Relaxed surfaces of BeZnSi2P4 (I-4)

Miller indices refer to the conventional cell with roughly a = 5.3 Å, c = 10.4 Å. A slab's termination, or an adsorbate's site, needn't be the most stable one. Unless it was free, the lattice is the bulk crystal's, which may come from another functional.

A (102) slab (6 Be, 24 P, 12 Si and 6 Zn atoms), relaxed in r2SCAN+rVV10 with the first 16 atoms held:
48
Lattice="5.2303 0 0 0 14.7052 0 0 0 23.2605" pbc="T T F"
P 1.241 12.789 10.646
Si 0 3.632 10.69
P 1.375 5.426 10.656
Zn 0 7.308 10.69
P 1.315 9.233 10.682
Be 0 10.985 10.69
Si 0 14.661 10.69
P 1.3 1.785 10.777
P 3.93 0.02 12.52
Be 2.615 1.772 12.528
P 3.856 3.576 12.484
Si 2.615 5.448 12.528
Si 2.615 9.124 12.528
P 3.99 10.918 12.494
Zn 2.615 12.8 12.528
P 3.916 7.277 12.615
P 1.28 1.807 6.674
P 1.544 13.014 6.816
P 1.427 5.463 6.94
P 1.411 9.075 6.916
Zn 0.328 11.143 7.343
Si 0.372 3.571 7.432
Be 0.363 14.694 7.385
Si 0.333 7.274 7.557
Zn 2.535 1.804 8.741
Be 2.629 5.466 8.849
P 3.788 7.277 8.823
Si 2.6 9.212 8.822
Si 2.55 12.86 8.76
P 3.966 14.649 8.81
P 3.915 3.724 8.861
P 3.894 11.025 8.925
P 1.312 1.72 14.293
P 1.23 9.069 14.346
Zn 5.191 3.606 14.438
P 1.295 5.522 14.364
Be 5.204 7.296 14.408
Si 0.008 14.572 14.369
Si 5.157 10.934 14.468
P 1.289 12.749 14.452
Si 2.944 1.727 15.735
Si 3.014 5.471 15.79
Be 2.947 12.752 15.767
Zn 2.999 9.052 15.875
P 4.02 14.599 16.265
P 4.207 7.116 16.414
P 4.049 11.047 16.353
P 3.881 3.553 16.51

A (305) slab (8 Be, 32 P, 16 Si and 8 Zn atoms), relaxed in r2SCAN+rVV10 with the first 24 atoms held:
64
Lattice="5.2303 0 0 -2.6152 20.2809 0 0 0 24.4649" pbc="T T F"
P 3.856 7.429 10.291
Be 2.615 5.636 10.498
P 3.93 3.891 10.649
Zn 2.615 1.975 10.831
P 3.99 0.098 10.968
Si 0 18.595 11.165
P 1.3 16.763 11.418
Si 0 14.934 11.498
P 1.241 13.066 11.623
Be 0 11.272 11.831
P 1.315 9.527 11.982
Zn 0 7.611 12.164
P 1.375 5.734 12.301
Si 0 3.95 12.497
Si 0 0.289 12.83
P 1.3 2.118 12.751
P -1.375 18.702 12.956
Be 2.615 16.909 13.164
P -1.3 15.163 13.314
Zn 2.615 13.248 13.497
P -1.241 11.37 13.633
Si 2.615 9.586 13.83
P 3.916 7.755 14.083
Si 2.615 5.925 14.163
P 3.854 3.552 7.051
P 1.271 16.426 7.341
P 1.436 20.106 7.286
Si 3 1.723 7.765
P 1.549 12.956 7.803
Si 0.388 18.273 7.936
P 1.457 9.063 8.244
Be 0.374 14.686 8.215
Zn 0.353 11.13 8.504
P 1.45 5.456 8.557
Si -0.022 3.734 8.78
P 1.17 1.793 8.971
Si 0.381 7.289 8.986
Be -2.589 20.272 9.162
P -1.313 18.529 9.342
Zn 2.54 16.611 9.374
P -1.263 14.761 9.636
Si 2.566 12.97 9.739
Si 2.631 9.328 10.13
P -1.327 11.16 10.088
P 3.875 4.055 14.319
Be 2.583 2.303 14.529
P 3.91 0.534 14.658
P 1.314 17.029 14.923
Zn -0.049 18.918 14.89
Si 0.009 15.201 15.166
Be 0.299 7.692 15.436
P 1.311 13.382 15.434
P 1.172 9.669 15.623
Si -0.074 11.589 15.55
Zn 0.427 4.168 15.823
Si 0.393 0.617 16.081
P 1.542 6.166 16.095
Si 2.935 17.19 16.365
P 1.606 2.292 16.564
Be 2.982 13.558 16.742
Zn 2.687 10.475 17.035
P -1.347 19.057 16.976
P -1.198 15.415 17.06
P -1.019 11.961 17.545

A (103) slab (8 Be, 32 P, 16 Si and 8 Zn atoms), relaxed in r2SCAN+rVV10 with the first 22 atoms held:
64
Lattice="9.7517 0 0 2.8053 10.0775 0 0 0 25.4482" pbc="T T F"
P 6.81 4.821 10.884
P 8.212 9.86 10.884
Zn 7.547 0.614 11.286
Zn 8.95 5.652 11.286
P 10.417 3.879 11.654
P 11.82 8.918 11.654
Be 2.672 4.686 12.005
Be 4.074 9.724 12.005
P 4.052 3.013 12.315
P 5.455 8.052 12.315
Si 6.145 3.719 12.724
Si 7.547 8.757 12.724
P 7.508 1.989 13.167
P 8.91 7.028 13.167
Si 9.618 2.752 13.443
Si 11.021 7.791 13.443
P 1.199 0.954 13.761
P 2.602 5.993 13.761
Zn 3.339 1.785 14.163
Zn 4.742 6.824 14.163
P 4.806 0.012 14.531
P 6.209 5.051 14.531
P 9.012 9.551 7.235
Si 4.396 0.67 7.628
P 7.18 5.412 7.662
P 10.723 3.693 7.869
P 2.764 8.772 7.901
Si 8.088 0.184 8.149
Si 9.292 5.359 8.285
Zn 5.079 9.48 8.279
P 4.779 2.627 8.712
Zn 3.073 4.244 8.665
P 6.502 7.36 8.664
Be 6.728 3.656 9.076
Be 8.275 8.541 9.146
P 8.17 1.985 9.396
P 9.771 7.059 9.533
Si 10.328 2.56 9.813
Si 2.163 7.669 9.795
P 1.956 0.781 10.231
P 3.424 5.875 10.247
Si 4.046 1.585 10.61
Si 5.546 6.619 10.572
Be 6.819 0.801 14.879
Be 8.181 5.839 14.883
P 9.63 4.226 15.203
P 10.97 9.206 15.201
Si 1.963 5.019 15.725
Si 3.305 10.02 15.689
P 4.645 8.266 15.949
P 3.385 3.273 16.089
Si 6.756 8.862 16.296
Si 5.519 4.024 16.396
P 6.795 2.121 16.722
P 7.748 6.883 16.741
Zn 9.058 2.616 16.761
Zn 10.126 7.956 17.144
Be 2.69 1.659 17.282
Be 4.134 6.745 17.296
P 2.037 6.269 17.542
P 0.679 1.032 17.588
Si 6.181 0.204 17.691
P 6.019 5.746 17.828
P 4.019 0.159 18.053

A (305) slab (16 Be, 64 P, 32 Si and 16 Zn atoms), relaxed in r2SCAN+rVV10 with the first 46 atoms held:
128
Lattice="5.2303 0 0 0 40.5617 0 0 0 24.6016" pbc="T T F"
P 3.856 4.057 10.427
P 1.241 24.338 10.427
Be 2.615 2.264 10.635
Be 0 22.545 10.635
P 3.93 0.519 10.786
P 1.315 20.8 10.786
Zn 0 18.884 10.968
Zn 2.615 39.165 10.968
P 1.375 17.006 11.105
P 3.99 37.287 11.105
Si 0 15.223 11.301
Si 2.615 35.503 11.301
Si 0 11.561 11.634
P 1.3 13.391 11.555
Si 2.615 31.842 11.634
P 3.916 33.672 11.555
P 1.241 9.693 11.76
P 3.856 29.974 11.76
Be 0 7.9 11.968
Be 2.615 28.181 11.968
P 1.315 6.155 12.118
P 3.93 26.436 12.118
Zn 0 4.239 12.301
Zn 2.615 24.52 12.301
P 1.375 2.362 12.437
P 3.99 22.643 12.437
Si 0 0.578 12.634
Si 2.615 20.859 12.634
P 3.916 19.027 12.887
P 1.3 39.308 12.887
Si 2.615 17.198 12.967
Si 0 37.479 12.967
P 3.856 15.33 13.093
P 1.241 35.611 13.093
Be 2.615 13.536 13.3
Be 0 33.817 13.3
P 3.93 11.791 13.451
P 1.315 32.072 13.451
Zn 2.615 9.875 13.633
Zn 0 30.156 13.633
P 3.99 7.998 13.77
P 1.375 28.279 13.77
Si 2.615 6.214 13.967
Si 0 26.495 13.967
P 3.916 4.382 14.22
P 1.3 24.663 14.22
P 4.075 0.139 7.086
P 1.235 20.454 7.19
P 1.433 16.728 7.416
P 4.059 37.057 7.388
P 1.274 13.052 7.482
P 3.903 33.373 7.472
Zn 3.328 2.403 7.617
Si 2.99 38.946 7.847
Si 0.378 18.617 7.904
P 4.158 29.882 7.938
P 1.493 9.574 7.96
Si 2.999 35.212 8.049
Si 0.385 14.892 8.071
P 1.315 5.616 8.261
Be 2.993 31.619 8.349
Be 0.359 11.316 8.362
P 4.072 25.977 8.378
Si 5.086 3.863 8.542
Zn 0.301 7.695 8.575
Zn 2.966 28.045 8.635
P 4.064 22.365 8.696
P 1.347 2.178 8.881
Si 2.592 20.643 8.922
Si 0.066 0.345 8.958
P 3.782 18.699 9.109
Si 2.994 24.202 9.119
P 1.204 38.967 9.102
Be 2.637 16.895 9.296
Be 0.025 37.179 9.296
Zn 2.546 13.223 9.517
P 3.915 15.154 9.478
Zn 5.159 33.527 9.524
P 1.308 35.447 9.467
P 3.954 11.365 9.779
P 1.354 31.676 9.768
Si 2.557 9.552 9.871
Si 5.179 29.884 9.874
Si 2.526 5.856 10.185
P 3.85 7.711 10.184
P 1.287 28.073 10.221
Si 0.015 26.237 10.265
Si 2.555 2.555 14.405
Si 5.179 22.82 14.39
P 3.852 0.684 14.458
P 1.246 20.953 14.467
Be 5.204 19.182 14.678
Be 2.584 39.491 14.676
P 1.297 17.407 14.798
P 3.913 37.721 14.791
Zn 5.181 15.511 15.027
Zn 2.567 35.825 15.035
P 1.27 13.595 15.085
P 3.934 33.938 15.056
Si 5.146 11.798 15.33
Si 2.623 32.114 15.31
P 1.084 9.94 15.568
Be 2.898 24.597 15.593
P 3.927 30.291 15.569
Be 0.341 4.406 15.657
Si 5.019 8.081 15.7
Si 2.543 28.496 15.687
P 3.79 26.573 15.759
Zn 0.383 0.809 15.978
P 1.537 6.597 15.962
Zn 3.027 21 15.985
Si 3.009 17.422 16.224
Si 0.403 37.819 16.21
P 1.49 2.807 16.314
P 4.095 23.042 16.294
Si 0.33 34.107 16.497
Si 2.857 13.665 16.563
P 4.214 19.115 16.707
P 1.599 39.504 16.699
Be 2.756 9.926 16.771
Be 0.369 30.473 16.877
P 3.865 15.551 17.105
P 1.269 35.978 17.111
P 3.242 7.824 17.166
P 3.881 11.808 17.201
Zn 0.072 27.39 17.171
P 1.418 32.327 17.201
P 1.598 28.874 17.68

A (116) slab (7 Be, 28 P, 14 Si and 7 Zn atoms), relaxed in r2SCAN+rVV10 with the first 24 atoms held:
56
Lattice="7.3968 0 0 0 12.2396 0 0 0 23.7713" pbc="T T F"
P 1.891 9.362 10.137
P 5.505 9.457 10.093
P 3.646 3.298 10.233
P 0.053 3.374 10.197
Be 0 5.534 10.555
Si 3.698 5.534 10.555
Zn 1.849 11.654 10.555
Si 5.548 11.654 10.555
P 5.59 6.009 11.699
P 1.807 6.104 11.654
P 3.751 0.022 11.759
P 7.344 12.185 11.794
Si 0 2.182 12.117
Be 3.698 2.182 12.117
Si 1.849 8.302 12.117
Zn 5.548 8.302 12.117
P 5.505 2.752 13.216
P 1.891 2.656 13.26
P 0.053 8.909 13.32
P 3.646 8.832 13.356
Zn 1.849 4.949 13.678
Si 5.548 4.949 13.678
Be 0 11.069 13.678
Si 3.698 11.069 13.678
P 2.538 3.806 6.863
P 4.8 3.905 6.875
P 0.652 10.013 7.038
P 2.918 9.921 7.083
Zn 1.836 5.797 7.712
Si 5.331 5.797 7.815
Be 0.032 11.856 7.834
Si 3.48 11.848 7.892
P 5.513 0.422 8.482
P 1.705 0.72 8.495
P 7.268 6.605 8.565
P 3.65 6.873 8.678
Zn 5.525 2.805 8.942
Si 1.922 2.926 8.923
Si 0.035 8.923 8.941
Be 3.662 8.999 9.008
P 5.605 11.503 14.813
P 1.796 11.698 14.791
P 3.74 5.537 14.873
P 7.355 5.502 14.885
Si 1.772 1.703 15.332
Si 0.086 7.757 15.331
Zn 5.641 1.579 15.367
Be 3.643 7.709 15.371
Be 6.807 3.985 16.323
Si 4.525 4.01 16.357
Zn 2.366 10.074 16.379
Si 4.8 10.087 16.373
P 5.59 8.102 16.523
P 3.612 2.069 16.566
P 1.854 7.891 16.641
P 0.095 2.074 16.691

A (121) slab (5 Be, 20 P, 10 Si and 5 Zn atoms), relaxed in r2SCAN+rVV10 with the first 16 atoms held:
40
Lattice="6.3547 0 0 0.1027 9.7511 0 0 0 25.0725" pbc="T T F"
Be 4.305 8.371 10.392
P 2.247 7.658 10.628
Si 3.177 2.104 10.962
P 1.036 1.494 11.258
Si 2.152 5.588 11.533
P 6.401 4.851 11.892
Zn 1.128 9.072 12.103
P 5.28 8.351 12.353
Be 6.355 2.805 12.673
P 4.297 2.092 12.909
Si 5.33 6.29 13.244
P 3.189 5.679 13.54
Si 4.202 0.023 13.814
P 2.198 9.037 14.173
Zn 3.177 3.507 14.384
P 0.975 2.785 14.635
Si 4.414 6.176 7.124
P 2.139 6.187 7.242
P 0.875 9.653 7.645
P 6.351 3.372 8.04
Zn 2.861 0.491 8.055
Be 1.771 4.398 8.406
Si 1.12 7.602 8.646
P 5.297 7.113 8.993
Si 0.102 1.49 9.164
P 4.371 0.688 9.681
Zn 5.426 4.809 9.684
P 3.158 4.167 10.08
Be 2.194 7.002 15.012
P 0.136 6.292 15.251
Si 1.043 0.796 15.61
P 5.206 0.076 15.876
Si 0.14 4.183 16.085
Zn 4.933 7.553 16.403
P 4.431 3.498 16.491
Be 3.916 1.521 16.789
P 2.855 7.025 17.203
Si 2.967 4.896 17.251
P 1.968 1.397 17.614
P 1.324 3.563 17.96

A (103) slab (4 Be, 16 P, 8 Si and 4 Zn atoms), relaxed in r2SCAN+rVV10 with the first 12 atoms held:
32
Lattice="5.2303 0 0 -2.6152 9.3945 0 0 0 25.0386" pbc="T T F"
Si 2.615 3.501 10.566
P -1.241 5.267 10.884
Zn 2.615 7.106 11.286
P -1.3 8.995 11.654
Be 0 1.317 12.005
P 1.241 3.096 12.315
Si 0 4.922 12.724
P 1.3 6.699 13.167
Si 0 8.528 13.443
P 3.99 0.899 13.761
Zn 2.615 2.738 14.163
P 3.93 4.627 14.531
P -1.143 6.082 7.239
Si 3.4 4.008 7.608
P 1.307 0.272 7.9
Si 2.92 7.723 8.167
Zn -0.067 2.197 8.37
P 1.442 4.003 8.718
Be 0.046 5.658 9.112
P 1.15 7.483 9.428
Si -0.077 9.373 9.793
P 3.917 1.686 10.273
Be 2.654 6.321 14.871
P -1.315 8.092 15.283
Si -0.061 0.539 15.703
P 1.162 2.382 16.018
Si -0.094 4.25 16.361
P 1.689 5.648 16.724
Zn 0.528 7.812 16.903
Be 2.851 2.289 17.262
P 3.993 0.456 17.563
P 3.323 4.355 17.821

A (100) slab (4 Be, 16 P, 8 Si and 4 Zn atoms), relaxed in r2SCAN+rVV10 with the first 16 atoms held:
32
Lattice="5.2303 0 0 0 10.3352 0 0 0 25.701" pbc="T T F"
Be 0 0 10.886
Zn 2.615 2.584 10.886
Si 0 5.168 10.886
Si 2.615 7.751 10.886
P 1.315 9.098 12.126
P 3.99 1.237 12.2
P 3.856 6.404 12.186
P 1.3 3.931 12.26
Si 2.615 0 13.501
Si 0 2.584 13.501
Be 2.615 5.168 13.501
Zn 0 7.751 13.501
P 3.93 3.931 14.741
P 1.241 1.237 14.801
P 1.375 6.404 14.815
P 3.916 9.098 14.875
P 3.399 1.767 7.076
P 1.849 3.45 7.078
Si 0.056 2.633 8.194
Be 2.359 4.827 8.665
Si 2.853 0.411 8.776
P 4.035 3.948 9.514
P 1.271 6.454 9.539
P 3.99 9.035 9.52
P 1.048 1.233 9.622
Zn 1.964 3.273 15.919
Be 0.364 9.93 15.861
Si 0.17 4.978 16.099
Si 2.688 7.646 16.158
P 1.648 9.191 17.437
P 3.86 6.093 17.459
Zn 0.105 7.692 17.886

A (114) slab (5 Be, 20 P, 10 Si and 5 Zn atoms), relaxed in r2SCAN+rVV10 with the first 16 atoms held:
40
Lattice="7.3968 0 0 3.6984 9.0231 0 0 0 23.4714" pbc="T T F"
P 5.59 6.657 10.132
P 9.204 6.743 10.072
Zn 5.548 8.987 10.147
Si 9.246 8.987 10.147
P 3.751 0.77 11.227
Be 3.698 2.96 11.206
Si 7.397 2.96 11.206
P 7.344 0.701 11.276
P 5.505 3.711 12.19
P 1.891 3.625 12.25
Si 5.548 5.955 12.265
Zn 9.246 5.955 12.265
P 3.751 6.761 13.345
Be 3.698 8.951 13.324
Si 7.397 8.951 13.324
P 7.344 6.692 13.394
P 4.338 6.778 6.996
P 6.598 6.676 7.056
Be 3.769 8.745 7.449
Si 7.105 8.724 7.536
Si 1.812 3.277 7.771
P 5.489 0.561 7.918
P 1.699 0.991 7.893
Zn 5.463 2.851 8.386
P 7.431 3.802 9.085
Si 3.743 6.022 9.061
Be 7.331 5.979 9.089
P 3.529 3.77 9.168
P 1.785 0.686 14.341
P 5.608 0.48 14.386
Si 1.866 2.954 14.423
Zn 5.392 2.811 14.513
P 7.341 3.888 15.036
Si 3.767 5.881 15.472
Be 7.292 5.967 15.514
P 3.571 3.635 15.631
Si 8.491 8.329 16.129
Zn 6.077 8.359 16.169
P 9.282 6.405 16.632
P 5.508 6.269 16.791
